Relaxed structures: RaAg2SiS4

In RaAg2SiS4, a fraction x of the Ag atoms was replaced by Na. Every composition used one cell of 16 atoms with 4 of these sites, and the atoms and the lattice relaxed.

RaAg2SiS4 (I222), relaxed in PBEsol (VASP):
{"group": "I222", "cell": {"a": 6.559, "b": 6.942, "c": 8.1}, "sites": [["Ag", "4i", 0, 0, 0.3059], ["Ra", "2b", 0, 0.5, 0.5], ["S", "8k", 0.1849, 0.3181, 0.8484], ["Si", "2d", 0, 0.5, 0]]}

RaAg2SiS4 (I222), relaxed in MS-B86bl (VASP):
{"group": "I222", "cell": {"a": 6.565, "b": 7.385, "c": 8.342}, "sites": [["Ag", "4i", 0, 0, 0.323], ["Ra", "2b", 0, 0.5, 0.5], ["S", "8k", 0.1847, 0.3296, 0.8505], ["Si", "2d", 0, 0.5, 0]]}

RaNaAgSiS4 (C2), relaxed in PBEsol (VASP):
{"group": "C2", "cell": {"a": 9.716, "b": 8.035, "c": 6.87, "beta": 134.99}, "sites": [["Ag", "2a", 0, 0.7498, 0], ["Na", "2a", 0, 0.2505, 0], ["Ra", "2b", 0, 0, 0.5], ["S", "4c", 0.1703, 0.6482, 0.8644], ["S", "4c", 0.1941, 0.3517, 0.5238], ["Si", "2b", 0, 0.5, 0.5]]}

Ra2Na3AgSi2S8 (P2), relaxed in r2SCAN (VASP):
{"group": "P2", "cell": {"a": 6.983, "b": 8.15, "c": 6.987, "beta": 90.54}, "sites": [["Ag", "1a", 0, 0.2469, 0], ["Na", "1a", 0, 0.7384, 0], ["Na", "1d", 0.5, 0.2687, 0.5], ["Na", "1d", 0.5, 0.769, 0.5], ["Ra", "1b", 0, 0.4976, 0.5], ["Ra", "1c", 0.5, 0.0007, 0], ["S", "2e", 0.1759, 0.1458, 0.3177], ["S", "2e", 0.1774, 0.8514, 0.6795], ["S", "2e", 0.3101, 0.3502, 0.8304], ["S", "2e", 0.3293, 0.6434, 0.1853], ["Si", "1b", 0, 0.9985, 0.5], ["Si", "1c", 0.5, 0.4987, 0]]}

RaNa2SiS4 (I-42m), relaxed in PBEsol (VASP):
{"group": "I-42m", "cell": {"a": 7.053, "c": 7.955}, "sites": [["Na", "4d", 0, 0.5, 0.25], ["Ra", "2a", 0, 0, 0], ["S", "8i", 0.1783, 0.1783, 0.6495], ["Si", "2b", 0, 0, 0.5]]}

RaNa2SiS4 (I-42m), relaxed in MS-B86bl (VASP):
{"group": "I-42m", "cell": {"a": 7.16, "c": 8.196}, "sites": [["Na", "4d", 0, 0.5, 0.25], ["Ra", "2a", 0, 0, 0], ["S", "8i", 0.1748, 0.1748, 0.6477], ["Si", "2b", 0, 0, 0.5]]}
